Relaxed structures from a DFT study of O on Si's site at the coherent twin boundary on (111) in SiC (F-43m)

They can include metastable forms and reference structures, such as a clean host or a free molecule. Learned potentials proposed many of the starting structures, and made any amorphous part.

A guest at one site (C168OSi167), relaxed in r2SCAN:
336
Lattice="9.2414 -5.3355 0 0 10.671 0 0 0 35.2273" pbc="T T T"
C 4.644 -2.659 1.884
C 7.723 -2.657 1.885
C 0.021 0.011 1.884
C 3.1 0.01 1.882
C 6.18 0.012 1.879
C 1.559 2.679 1.882
C 4.64 2.678 1.88
C 7.723 2.681 1.883
C 3.101 5.345 1.879
C 6.184 5.347 1.883
C 0.02 5.35 1.884
C 1.561 8.016 1.885
Si 6.186 -3.547 2.516
Si 1.561 -0.877 2.515
Si 4.642 -0.879 2.509
Si 7.72 -0.875 2.509
Si 0.022 1.789 2.515
Si 3.1 1.789 2.509
Si 6.183 1.791 2.506
Si 1.56 4.459 2.509
Si 4.643 4.458 2.506
Si 7.724 4.459 2.515
Si 0.022 7.13 2.516
Si 3.103 7.123 2.509
C 6.194 -3.547 4.408
C 1.565 -0.873 4.405
C 4.645 -0.878 4.394
C 7.722 -0.872 4.393
C 0.027 1.791 4.405
C 3.104 1.791 4.397
C 6.188 1.795 4.39
C 1.562 4.461 4.394
C 4.649 4.46 4.39
C 7.728 4.461 4.407
C 0.026 7.136 4.408
C 3.107 7.122 4.393
Si 7.737 -4.437 5.047
Si 3.105 -1.772 5.02
Si 6.186 -1.765 5.026
Si 1.567 0.904 5.036
Si 4.65 0.904 5.014
Si 7.726 0.907 5.024
Si 0.018 3.574 5.02
Si 3.109 3.574 5.014
Si 6.186 3.571 5.024
Si 1.565 6.238 5.026
Si 4.649 6.236 5.024
Si 0.026 8.918 5.047
C 3.104 -1.776 6.897
C 6.186 -1.764 6.913
C 1.583 0.913 6.943
C 4.657 0.908 6.891
C 7.729 0.91 6.909
C 0.014 3.575 6.897
C 3.116 3.578 6.891
C 6.189 3.572 6.911
C 1.566 6.238 6.913
C 4.653 6.237 6.909
C 7.749 -4.439 6.951
C 0.031 8.93 6.951
Si 4.644 -2.657 7.542
Si 3.129 0.006 7.525
Si 6.188 0.017 7.539
Si 1.57 2.705 7.525
Si 4.645 2.681 7.532
Si 7.727 2.688 7.549
Si 0.022 5.349 7.542
Si 3.11 5.35 7.539
Si 6.192 5.347 7.549
Si 7.725 -2.653 7.55
Si 0.073 0.041 7.625
Si 1.566 8.016 7.55
C 3.311 -0.121 9.345
C 1.552 2.927 9.345
C 4.647 -2.678 9.436
C 7.712 -2.658 9.444
C 6.198 0.013 9.431
C 4.639 2.678 9.426
C 7.715 2.686 9.44
C 6.185 5.337 9.44
C 0.005 5.362 9.436
C 3.111 5.36 9.431
C 1.555 8.006 9.444
C 0.042 0.023 9.612
Si 7.69 -4.422 10.099
Si 6.168 -1.767 10.059
Si 9.236 -1.757 10.064
Si 4.652 0.902 10.051
Si 7.716 0.904 10.062
Si 3.108 3.576 10.051
Si 6.172 3.563 10.061
Si 1.555 6.224 10.059
Si 4.642 6.229 10.062
Si 0.016 8.87 10.099
Si 3.097 8.876 10.064
O 1.23 0.71 10.333
C 6.143 -1.784 11.948
C 9.224 -1.785 11.948
C 1.406 0.811 11.869
C 4.601 0.88 11.931
C 7.683 0.879 11.95
C 3.063 3.544 11.931
C 6.146 3.548 11.947
C 1.528 6.211 11.948
C 4.603 6.213 11.95
C 3.066 8.879 11.948
C 9.217 3.519 11.97
C 7.656 6.222 11.97
Si 3.028 1.748 12.485
Si 9.184 -3.559 12.575
Si 4.602 -0.896 12.57
Si 7.681 -0.897 12.576
Si 6.14 1.769 12.571
Si 9.223 1.75 12.587
Si 1.525 4.432 12.57
Si 4.603 4.432 12.571
Si 7.68 4.433 12.583
Si 3.064 7.1 12.576
Si 6.128 7.111 12.587
Si 1.51 9.732 12.575
C 3.031 1.749 14.405
C 9.218 -3.571 14.459
C 4.601 -0.899 14.458
C 7.682 -0.901 14.463
C 6.137 1.765 14.457
C 9.221 1.76 14.47
C 1.522 4.433 14.458
C 4.598 4.432 14.457
C 7.679 4.433 14.466
C 3.061 7.102 14.463
C 6.135 7.105 14.47
C 1.517 9.768 14.459
Si 7.678 -2.679 15.091
Si 3.056 -0.014 15.075
Si 6.141 -0.012 15.088
Si 9.223 -0.016 15.092
Si 4.586 2.647 15.062
Si 1.517 2.653 15.075
Si 7.679 2.653 15.09
Si 3.06 5.323 15.088
Si 6.138 5.322 15.09
Si 9.219 5.322 15.088
Si 1.52 7.987 15.091
Si 4.598 7.995 15.092
C 7.684 -2.679 16.977
C 3.062 -0.009 16.967
C 6.144 -0.011 16.975
C 9.225 -0.013 16.978
C 1.523 2.655 16.967
C 4.594 2.652 16.958
C 7.682 2.655 16.976
C 3.063 5.325 16.975
C 6.141 5.324 16.976
C 9.223 5.324 16.974
C 1.522 7.993 16.977
C 4.602 7.995 16.978
Si 6.144 -1.788 17.604
Si 9.226 -1.791 17.602
Si 1.523 0.879 17.6
Si 4.602 0.878 17.598
Si 7.684 0.877 17.604
Si 3.062 3.545 17.598
Si 6.138 3.543 17.596
Si 9.223 3.546 17.603
Si 1.524 6.214 17.604
Si 4.603 6.215 17.604
Si 7.683 6.213 17.603
Si 3.063 8.884 17.602
C 6.148 -1.787 19.491
C 9.229 -1.788 19.49
C 1.527 0.881 19.488
C 4.606 0.881 19.487
C 7.688 0.88 19.491
C 3.067 3.548 19.487
C 6.144 3.547 19.485
C 9.227 3.548 19.49
C 1.527 6.217 19.491
C 4.607 6.217 19.491
C 7.687 6.216 19.49
C 3.066 8.886 19.49
Si 9.229 -3.566 20.118
Si 4.608 -0.897 20.118
Si 7.689 -0.898 20.119
Si 3.067 1.77 20.117
Si 6.147 1.77 20.117
Si 9.229 1.77 20.119
Si 1.528 4.438 20.118
Si 4.607 4.438 20.117
Si 7.686 4.437 20.116
Si 3.068 7.107 20.119
Si 6.148 7.106 20.119
Si 1.527 9.774 20.118
C 9.232 -3.563 22.006
C 4.612 -0.895 22.005
C 7.693 -0.895 22.006
C 3.071 1.773 22.005
C 6.152 1.773 22.005
C 9.233 1.773 22.006
C 1.532 4.44 22.005
C 4.611 4.44 22.005
C 7.691 4.44 22.004
C 3.072 7.109 22.006
C 6.152 7.108 22.006
C 1.531 9.776 22.006
Si 7.693 -2.673 22.634
Si 3.072 -0.005 22.634
Si 6.153 -0.005 22.634
Si 9.234 -0.006 22.634
Si 1.532 2.662 22.634
Si 4.612 2.662 22.633
Si 7.693 2.662 22.634
Si 3.072 5.33 22.634
Si 6.152 5.33 22.634
Si 9.233 5.33 22.633
Si 1.532 7.998 22.634
Si 4.613 7.998 22.634
C 7.697 -2.671 24.521
C 3.076 -0.003 24.521
C 6.157 -0.003 24.521
C 9.237 -0.003 24.521
C 1.536 2.665 24.521
C 4.616 2.665 24.52
C 7.697 2.665 24.521
C 3.076 5.333 24.521
C 6.157 5.332 24.521
C 9.237 5.332 24.52
C 1.536 8 24.521
C 4.617 8 24.521
Si 6.158 -1.781 25.154
Si 9.238 -1.781 25.154
Si 1.537 0.887 25.154
Si 4.617 0.887 25.154
Si 7.698 0.887 25.154
Si 3.077 3.554 25.154
Si 6.157 3.554 25.154
Si 9.238 3.554 25.154
Si 1.537 6.222 25.154
Si 4.617 6.222 25.154
Si 7.698 6.222 25.154
Si 3.077 8.89 25.154
C 7.702 -4.446 27.047
C 3.082 -1.779 27.047
C 6.162 -1.779 27.047
C 1.541 0.889 27.047
C 4.622 0.889 27.047
C 7.702 0.889 27.047
C 0.001 3.557 27.047
C 3.082 3.557 27.047
C 6.162 3.557 27.047
C 1.541 6.225 27.047
C 4.622 6.225 27.047
C 0.001 8.892 27.047
Si 4.623 -2.667 27.674
Si 7.703 -2.667 27.674
Si 0.002 0 27.674
Si 3.082 0 27.674
Si 6.163 0 27.674
Si 1.542 2.668 27.674
Si 4.622 2.668 27.674
Si 7.703 2.668 27.674
Si 0.002 5.336 27.674
Si 3.082 5.336 27.674
Si 6.163 5.336 27.674
Si 1.542 8.004 27.674
C 4.627 -2.665 29.561
C 7.707 -2.665 29.561
C 0.006 0.003 29.561
C 3.087 0.003 29.561
C 6.167 0.003 29.561
C 1.546 2.671 29.561
C 4.627 2.671 29.561
C 7.707 2.671 29.561
C 0.006 5.338 29.561
C 3.086 5.338 29.561
C 6.167 5.338 29.561
C 1.546 8.006 29.561
Si 6.168 -3.554 30.19
Si 1.547 -0.886 30.19
Si 4.628 -0.886 30.19
Si 7.708 -0.886 30.19
Si 0.007 1.782 30.19
Si 3.087 1.782 30.189
Si 6.168 1.782 30.19
Si 1.547 4.45 30.19
Si 4.628 4.449 30.19
Si 7.708 4.45 30.19
Si 0.007 7.117 30.19
Si 3.087 7.117 30.19
C 6.172 -3.552 32.077
C 1.551 -0.884 32.078
C 4.632 -0.884 32.077
C 7.712 -0.883 32.077
C 0.011 1.784 32.078
C 3.091 1.784 32.077
C 6.172 1.784 32.077
C 1.551 4.452 32.077
C 4.632 4.452 32.077
C 7.712 4.452 32.077
C 0.011 7.12 32.077
C 3.092 7.119 32.077
Si 7.713 -4.44 32.706
Si 3.092 -1.773 32.707
Si 6.173 -1.773 32.706
Si 1.552 0.895 32.706
Si 4.632 0.895 32.705
Si 7.713 0.896 32.706
Si 0.011 3.564 32.707
Si 3.092 3.563 32.705
Si 6.173 3.563 32.706
Si 1.552 6.231 32.706
Si 4.633 6.231 32.706
Si 0.012 8.899 32.706
C 7.718 -4.438 34.594
C 3.097 -1.771 34.594
C 6.177 -1.771 34.594
C 1.556 0.897 34.594
C 4.636 0.897 34.592
C 7.717 0.899 34.593
C 0.015 3.567 34.594
C 3.095 3.565 34.592
C 6.177 3.565 34.594
C 1.556 6.234 34.594
C 4.637 6.232 34.593
C 0.016 8.901 34.594
Si 4.639 -2.66 35.223
Si 7.718 -2.659 35.223
Si 0.017 0.009 35.223
Si 3.097 0.008 35.222
Si 6.177 0.009 35.22
Si 1.556 2.677 35.222
Si 4.636 2.676 35.221
Si 7.718 2.678 35.223
Si 0.016 5.346 35.223
Si 3.097 5.344 35.22
Si 6.179 5.344 35.223
Si 1.557 8.013 35.223

A guest at one site (C168OSi167), relaxed in r2SCAN:
336
Lattice="9.2414 -5.3355 0 0 10.671 0 0 0 35.2273" pbc="T T T"
C 9.228 -5.327 1.881
C 4.607 -2.658 1.88
C 7.689 -2.659 1.88
C 3.068 0.008 1.881
C 6.148 0.008 1.881
C 9.228 0.008 1.88
C 1.528 2.676 1.88
C 4.608 2.676 1.881
C 7.687 2.676 1.88
C 3.068 5.344 1.881
C 6.148 5.345 1.881
C 1.526 8.011 1.881
Si 6.147 -3.546 2.509
Si 9.228 -3.548 2.509
Si 1.526 -0.881 2.509
Si 4.607 -0.88 2.51
Si 7.687 -0.88 2.51
Si 3.067 1.787 2.509
Si 6.147 1.787 2.51
Si 9.226 1.786 2.509
Si 1.527 4.455 2.509
Si 4.607 4.456 2.509
Si 7.687 4.455 2.509
Si 3.066 7.124 2.509
C 6.143 -3.541 4.396
C 9.224 -3.546 4.396
C 1.522 -0.879 4.396
C 4.603 -0.877 4.399
C 7.683 -0.878 4.398
C 3.063 1.789 4.397
C 6.142 1.789 4.399
C 9.22 1.788 4.396
C 1.523 4.457 4.396
C 4.604 4.458 4.396
C 7.682 4.458 4.396
C 3.062 7.126 4.396
Si 7.681 -4.433 5.022
Si 3.062 -1.766 5.026
Si 6.142 -1.763 5.031
Si 9.223 -1.767 5.024
Si 1.523 0.9 5.024
Si 4.602 0.901 5.028
Si 7.679 0.899 5.031
Si 3.063 3.569 5.024
Si 6.141 3.568 5.026
Si 9.221 3.566 5.022
Si 1.519 6.237 5.022
Si 4.603 6.239 5.022
C 7.675 -4.43 6.906
C 3.06 -1.762 6.915
C 6.138 -1.757 6.923
C 9.218 -1.764 6.909
C 1.518 0.901 6.911
C 4.596 0.904 6.917
C 7.671 0.9 6.923
C 3.06 3.572 6.911
C 6.137 3.568 6.915
C 9.218 3.567 6.906
C 1.514 6.241 6.906
C 4.601 6.242 6.906
Si 4.599 -2.653 7.547
Si 7.678 -2.652 7.545
Si 9.217 0.014 7.545
Si 1.517 2.682 7.538
Si 7.678 2.68 7.547
Si 6.137 5.348 7.542
Si 9.212 5.346 7.531
Si 3.058 5.357 7.531
Si 1.518 8.019 7.542
Si 3.06 0.017 7.552
Si 6.125 0.022 7.572
Si 4.597 2.678 7.552
C 4.6 -2.651 9.439
C 7.676 -2.65 9.437
C 9.214 0.015 9.437
C 1.516 2.683 9.426
C 7.677 2.679 9.439
C 6.134 5.346 9.435
C 9.202 5.343 9.413
C 3.056 5.367 9.413
C 1.518 8.023 9.435
C 3.053 0.018 9.451
C 6.107 0.032 9.491
C 4.592 2.684 9.451
Si 1.505 0.902 10.038
Si 3.052 3.583 10.038
Si 3.061 -1.765 10.069
Si 6.135 -1.762 10.073
Si 9.221 -1.766 10.059
Si 4.545 0.934 10.142
Si 7.675 0.905 10.073
Si 6.14 3.569 10.069
Si 9.218 3.571 10.06
Si 1.518 6.244 10.057
Si 4.598 6.24 10.06
Si 7.674 6.236 10.057
C 9.227 -1.769 11.944
C 1.321 0.777 11.855
C 9.22 3.55 11.948
C 3.068 3.805 11.855
C 4.617 6.248 11.947
C 7.668 6.232 11.943
C 1.518 6.251 11.943
C 3.073 -1.774 11.956
C 6.153 -1.768 11.956
C 7.689 0.892 11.956
C 6.154 3.562 11.956
C 4.594 0.905 12.12
Si 6.15 -3.549 12.577
Si 9.215 -3.547 12.564
Si 4.614 -0.916 12.614
Si 7.695 -0.885 12.578
Si 6.181 1.799 12.614
Si 9.23 1.785 12.577
Si 1.519 4.465 12.564
Si 4.625 4.462 12.575
Si 7.697 4.454 12.575
Si 3.072 7.115 12.575
Si 1.53 9.771 12.575
O 3.408 1.59 12.85
C 3.224 1.697 14.385
C 0.026 1.767 14.444
C 1.564 4.431 14.444
C 6.184 -3.571 14.465
C 4.651 -0.93 14.486
C 7.721 -0.9 14.463
C 6.212 1.774 14.486
C 4.643 4.436 14.46
C 7.724 4.439 14.464
C 0.025 7.102 14.465
C 3.099 7.099 14.464
C 1.561 9.768 14.46
Si 1.6 2.634 14.997
Si 7.728 -2.679 15.085
Si 3.117 -0.052 15.09
Si 0.025 -0.009 15.083
Si 6.188 -0.015 15.098
Si 4.685 2.664 15.09
Si 7.741 2.662 15.101
Si 0.024 5.319 15.085
Si 3.101 5.32 15.083
Si 6.186 5.324 15.09
Si 1.563 7.989 15.09
Si 4.646 7.973 15.101
C 1.596 2.637 16.918
C 7.73 -2.683 16.971
C 0.026 -0.012 16.972
C 3.109 -0.016 16.974
C 6.188 -0.015 16.981
C 4.65 2.652 16.974
C 7.733 2.656 16.984
C 0.029 5.319 16.971
C 3.104 5.32 16.972
C 6.186 5.321 16.977
C 1.566 7.991 16.977
C 4.647 7.983 16.984
Si 7.727 -4.46 17.602
Si 6.189 -1.795 17.604
Si 1.57 0.873 17.589
Si 4.648 0.874 17.603
Si 7.73 0.874 17.604
Si 0.041 3.534 17.575
Si 3.11 3.54 17.589
Si 6.19 3.544 17.606
Si 1.566 6.211 17.602
Si 4.645 6.207 17.607
Si 0.028 8.882 17.607
Si 3.107 8.875 17.606
C 7.724 -4.459 19.489
C 3.104 -1.791 19.492
C 6.186 -1.793 19.49
C 1.565 0.879 19.481
C 4.644 0.877 19.489
C 7.727 0.876 19.49
C 0.032 3.539 19.471
C 3.103 3.543 19.481
C 6.184 3.544 19.492
C 1.563 6.213 19.489
C 4.642 6.21 19.492
C 0.024 8.882 19.492
Si 6.183 -3.57 20.118
Si 1.564 -0.899 20.117
Si 4.645 -0.902 20.118
Si 7.729 -0.905 20.11
Si 0.025 1.766 20.112
Si 3.103 1.767 20.114
Si 6.184 1.765 20.118
Si 1.564 4.433 20.112
Si 4.642 4.432 20.117
Si 7.724 4.435 20.119
Si 0.024 7.103 20.118
Si 3.102 7.102 20.119
C 6.179 -3.567 22.005
C 1.559 -0.897 22.004
C 4.64 -0.899 22.005
C 7.723 -0.901 22
C 0.019 1.769 22.001
C 3.099 1.769 22.002
C 6.18 1.768 22.005
C 1.559 4.436 22.001
C 4.638 4.435 22.004
C 7.719 4.437 22.006
C 0.019 7.105 22.005
C 3.099 7.104 22.006
Si 4.639 -2.677 22.633
Si 7.72 -2.678 22.631
Si 0.018 -0.009 22.632
Si 3.099 -0.009 22.632
Si 6.181 -0.011 22.63
Si 1.558 2.658 22.631
Si 4.638 2.658 22.632
Si 7.719 2.658 22.633
Si 0.019 5.326 22.631
Si 3.098 5.326 22.632
Si 6.178 5.326 22.633
Si 1.558 7.995 22.633
C 4.634 -2.675 24.52
C 7.715 -2.675 24.518
C 0.014 -0.006 24.519
C 3.094 -0.007 24.519
C 6.176 -0.008 24.518
C 1.554 2.661 24.518
C 4.634 2.66 24.519
C 7.715 2.661 24.52
C 0.014 5.328 24.518
C 3.094 5.328 24.519
C 6.174 5.328 24.519
C 1.554 7.997 24.519
Si 7.714 -4.453 25.152
Si 3.093 -1.785 25.152
Si 6.174 -1.785 25.152
Si 1.553 0.883 25.152
Si 4.634 0.882 25.152
Si 7.714 0.883 25.152
Si 0.013 3.55 25.152
Si 3.093 3.55 25.152
Si 6.173 3.55 25.152
Si 1.553 6.218 25.152
Si 4.633 6.218 25.152
Si 0.013 8.887 25.152
C 7.709 -4.45 27.045
C 3.088 -1.782 27.045
C 6.169 -1.782 27.045
C 1.548 0.886 27.045
C 4.629 0.885 27.045
C 7.709 0.885 27.045
C 0.008 3.553 27.045
C 3.088 3.553 27.045
C 6.169 3.553 27.045
C 1.548 6.221 27.045
C 4.628 6.221 27.045
C 0.008 8.889 27.045
Si 4.628 -2.671 27.672
Si 7.708 -2.671 27.672
Si 0.007 -0.003 27.672
Si 3.088 -0.003 27.672
Si 6.168 -0.003 27.672
Si 1.547 2.665 27.672
Si 4.628 2.664 27.672
Si 7.708 2.664 27.672
Si 0.007 5.332 27.672
Si 3.088 5.332 27.672
Si 6.168 5.332 27.672
Si 1.547 8 27.672
C 4.623 -2.668 29.559
C 7.704 -2.668 29.559
C 0.003 -0.001 29.559
C 3.083 -0.001 29.559
C 6.164 -0.001 29.559
C 1.543 2.667 29.559
C 4.623 2.667 29.559
C 7.704 2.667 29.559
C 0.003 5.335 29.559
C 3.083 5.335 29.559
C 6.164 5.335 29.559
C 1.543 8.003 29.559
Si 6.163 -3.557 30.188
Si 1.542 -0.889 30.188
Si 4.623 -0.889 30.188
Si 7.703 -0.889 30.188
Si 0.002 1.778 30.188
Si 3.082 1.778 30.188
Si 6.163 1.778 30.188
Si 1.542 4.446 30.188
Si 4.623 4.446 30.188
Si 7.703 4.446 30.188
Si 0.002 7.114 30.188
Si 3.082 7.114 30.188
C 6.158 -3.555 32.075
C 9.239 -3.555 32.075
C 1.538 -0.887 32.075
C 4.618 -0.887 32.076
C 7.699 -0.887 32.075
C 3.078 1.781 32.076
C 6.158 1.781 32.076
C 9.239 1.781 32.075
C 1.538 4.449 32.075
C 4.618 4.449 32.075
C 7.699 4.449 32.075
C 3.078 7.116 32.075
Si 7.698 -4.443 32.704
Si 3.077 -1.776 32.704
Si 6.158 -1.776 32.704
Si 9.238 -1.776 32.704
Si 1.537 0.892 32.704
Si 4.617 0.892 32.704
Si 7.698 0.892 32.704
Si 3.077 3.56 32.704
Si 6.157 3.56 32.704
Si 9.238 3.56 32.704
Si 1.537 6.228 32.704
Si 4.617 6.228 32.704
C 7.693 -4.441 34.592
C 3.072 -1.773 34.592
C 6.153 -1.773 34.592
C 9.234 -1.773 34.591
C 1.532 0.895 34.592
C 4.613 0.895 34.592
C 7.693 0.895 34.592
C 3.073 3.562 34.592
C 6.153 3.563 34.592
C 9.233 3.562 34.592
C 1.532 6.23 34.592
C 4.613 6.231 34.592
Si 9.233 -5.33 35.22
Si 4.612 -2.661 35.22
Si 7.693 -2.662 35.22
Si 3.072 0.006 35.22
Si 6.152 0.006 35.221
Si 9.233 0.006 35.22
Si 1.532 2.674 35.22
Si 4.612 2.674 35.22
Si 7.692 2.674 35.22
Si 3.072 5.342 35.22
Si 6.152 5.342 35.22
Si 1.531 8.009 35.22
